Relaxed structures: Im-3m V(110) on Ibam SiS2(110)

14 cells of V(110) on 3 of SiS2(110), with [1-13] along [1-13]; the film is strained by +3.7% and +0.2% in the plane and −3.2% along its normal. The learned potential PET-MAD placed the film on the substrate, for up to three pairs of terminations. DFT then relaxed up to 6 Å on each side of the interface, with the rest of the substrate held and the rest of the film rigid, and the same atoms of each slab alone.

The interface (S48Si24V84), relaxed in r2SCAN+rVV10:
156
Lattice="-8.2868 -5.5059 0 8.2868 -5.5059 0 0 0 43.2" pbc="T T F"
S -0.003 -8.382 6.886
S -2.765 -2.876 6.886
S 2.76 -2.876 6.886
S -2.766 -6.486 8.118
S 2.758 -6.486 8.118
S -0.004 -0.981 8.118
Si -4.148 -8.07 8.482
Si -1.383 -8.069 8.481
Si 1.377 -8.07 8.482
Si 4.142 -8.069 8.481
Si -1.386 -2.564 8.482
Si 1.38 -2.564 8.481
S -5.526 -4.154 8.82
S -0.002 -4.154 8.82
S 5.523 -4.154 8.82
S -0.003 -7.75 10.074
S -2.766 -2.244 10.074
S 2.759 -2.244 10.074
S -2.762 -5.739 11.759
S 2.762 -5.739 11.759
S 0 -0.233 11.759
S -5.524 -3.794 12.902
S 0 -3.793 12.902
S 5.524 -3.793 12.902
Si -6.906 -5.358 13.337
Si -4.143 -5.358 13.337
Si -1.381 -5.358 13.337
Si 1.381 -5.358 13.337
Si 4.143 -5.358 13.337
Si 6.906 -5.358 13.337
S -5.524 -6.922 13.771
S 0 -6.922 13.771
S 5.524 -6.922 13.771
S 0 -10.482 14.915
S -2.762 -4.976 14.915
S 2.762 -4.976 14.915
S -2.762 -8.566 16.569
S 2.762 -8.566 16.569
S 0 -3.06 16.569
S -5.524 -6.621 17.712
S 0 -6.621 17.712
S 5.524 -6.621 17.712
Si -4.143 -8.185 18.147
Si -1.381 -8.185 18.147
Si 1.381 -8.185 18.147
Si 4.143 -8.185 18.147
Si -1.381 -2.679 18.147
Si 1.381 -2.679 18.147
S 0 -9.749 18.582
S -2.762 -4.243 18.582
S 2.762 -4.243 18.582
S 2.763 -7.858 19.74
S -2.764 -7.802 19.72
S -0.001 -2.304 19.729
S 5.49 -5.63 21.469
S -0.953 -5.929 22.037
S 2.234 -4.299 21.975
S -4.016 -5.458 22.229
Si 3.417 -6.226 22.296
S 1.089 -9.788 22.566
Si 0.606 -4.995 23.076
Si 6.013 -5.104 23.408
Si -2.447 -5.749 23.708
Si -5.554 -5.124 23.69
S -1.692 -8.574 24.024
S -0.592 -3.768 24.404
Si 0.428 -9.19 24.531
S 1.274 -6.415 24.545
S 4.224 -5.544 24.491
S -4.719 -7.772 24.632
S -4.862 -3.25 24.747
S -0.875 -0.731 24.665
V -2.905 -7.38 25.994
V -4.799 -5.475 26
V -1.858 -5.017 26.011
V 2.909 -6.569 26.203
V 0.984 -4.597 26.169
V -1.298 -9.443 26.291
V -0.104 -7.033 26.276
V 5.744 -6.183 26.304
V -7.637 -5.706 26.291
V 3.928 -4.102 26.292
V -0.659 -2.516 26.285
V 1.795 -8.943 26.412
V 2.166 -2.249 26.354
V -3.458 -3.082 26.47
V -4.48 -7.533 28.238
V -1.567 -7.167 28.219
V 1.389 -6.77 28.225
V -3.281 -5.236 28.184
V -0.36 -4.827 28.203
V 5.541 -4.009 28.231
V 0.206 -9.14 28.332
V 3.239 -8.757 28.332
V 4.361 -6.381 28.302
V -6.227 -5.603 28.312
V 2.576 -4.397 28.255
V 0.836 -2.446 28.324
V 7.363 -5.983 28.35
V -2.08 -2.841 28.353
V -2.992 -7.355 30.245
V -1.242 -9.327 30.297
V 1.725 -8.942 30.318
V -0.043 -6.977 30.281
V 2.903 -6.568 30.289
V 5.863 -6.172 30.319
V -7.73 -5.793 30.333
V -4.748 -5.427 30.276
V -1.795 -5.029 30.255
V 1.161 -4.628 30.27
V 4.101 -4.205 30.28
V -3.59 -3.053 30.308
V -0.629 -2.656 30.299
V 2.346 -2.263 30.3
V 0.252 -9.142 32.293
V 3.212 -8.748 32.293
V -4.483 -7.569 32.293
V -1.524 -7.175 32.293
V 1.436 -6.782 32.293
V 4.396 -6.389 32.293
V 7.355 -5.995 32.293
V -6.259 -5.602 32.293
V -3.299 -5.209 32.293
V -0.34 -4.816 32.293
V 2.62 -4.422 32.293
V 5.579 -4.029 32.293
V -2.115 -2.849 32.293
V 0.844 -2.456 32.293
V -1.234 -9.342 34.374
V 1.726 -8.949 34.374
V -3.009 -7.376 34.374
V -0.05 -6.983 34.374
V 2.91 -6.589 34.374
V 5.869 -6.196 34.374
V -7.745 -5.803 34.374
V -4.785 -5.41 34.374
V -1.825 -5.016 34.374
V 1.134 -4.623 34.374
V 4.094 -4.23 34.374
V -3.601 -3.05 34.374
V -0.642 -2.656 34.374
V 2.318 -2.263 34.374
V 0.242 -9.149 36.273
V 3.202 -8.756 36.273
V -4.493 -7.576 36.273
V -1.534 -7.183 36.273
V 1.426 -6.789 36.273
V 4.386 -6.396 36.273
V 7.345 -6.003 36.273
V -6.269 -5.61 36.273
V -3.309 -5.216 36.273
V -0.35 -4.823 36.273
V 2.61 -4.43 36.273
V 5.569 -4.037 36.273
V -2.126 -2.857 36.273
V 0.834 -2.463 36.273

The strained slab of Im-3m V(110) alone (V84), relaxed in r2SCAN+rVV10:
84
Lattice="-8.2868 -5.5059 0 8.2868 -5.5059 0 0 0 23.04" pbc="T T F"
V -1.238 -9.349 6.598
V 1.722 -8.956 6.598
V -3.013 -7.383 6.598
V -0.054 -6.99 6.598
V 2.906 -6.596 6.598
V 5.865 -6.203 6.598
V -7.749 -5.81 6.598
V -4.789 -5.417 6.598
V -1.83 -5.023 6.598
V 1.13 -4.63 6.598
V 4.09 -4.237 6.598
V -3.605 -3.057 6.598
V -0.646 -2.663 6.598
V 2.314 -2.27 6.598
V 0.244 -9.152 8.505
V 3.204 -8.758 8.505
V -4.491 -7.579 8.505
V -1.531 -7.185 8.505
V 1.428 -6.792 8.505
V 4.388 -6.399 8.505
V 7.347 -6.006 8.505
V -6.267 -5.612 8.505
V -3.307 -5.219 8.505
V -0.347 -4.826 8.505
V 2.612 -4.433 8.505
V 5.572 -4.039 8.505
V -2.123 -2.859 8.505
V 0.836 -2.466 8.505
V -1.232 -9.348 10.551
V 1.727 -8.955 10.551
V -3.008 -7.382 10.551
V -0.049 -6.988 10.551
V 2.911 -6.595 10.551
V 5.87 -6.202 10.551
V -7.744 -5.809 10.551
V -4.784 -5.415 10.551
V -1.824 -5.022 10.551
V 1.135 -4.629 10.551
V 4.095 -4.236 10.551
V -3.6 -3.056 10.551
V -0.641 -2.662 10.551
V 2.319 -2.269 10.551
V 0.246 -9.151 12.527
V 3.206 -8.758 12.527
V -4.489 -7.578 12.527
V -1.53 -7.185 12.527
V 1.43 -6.791 12.527
V 4.389 -6.398 12.527
V 7.349 -6.005 12.527
V -6.265 -5.612 12.527
V -3.305 -5.218 12.527
V -0.346 -4.825 12.527
V 2.614 -4.432 12.527
V 5.573 -4.038 12.527
V -2.122 -2.859 12.527
V 0.838 -2.465 12.527
V -1.24 -9.352 14.609
V 1.72 -8.958 14.609
V -3.015 -7.385 14.609
V -0.056 -6.992 14.609
V 2.904 -6.599 14.609
V 5.863 -6.205 14.609
V -7.751 -5.812 14.609
V -4.791 -5.419 14.609
V -1.831 -5.026 14.609
V 1.128 -4.632 14.609
V 4.088 -4.239 14.609
V -3.607 -3.059 14.609
V -0.648 -2.666 14.609
V 2.312 -2.273 14.609
V 0.236 -9.159 16.507
V 3.196 -8.765 16.507
V -4.499 -7.585 16.507
V -1.54 -7.192 16.507
V 1.42 -6.799 16.507
V 4.379 -6.405 16.507
V 7.339 -6.012 16.507
V -6.275 -5.619 16.507
V -3.316 -5.226 16.507
V -0.356 -4.832 16.507
V 2.604 -4.439 16.507
V 5.563 -4.046 16.507
V -2.132 -2.866 16.507
V 0.828 -2.473 16.507
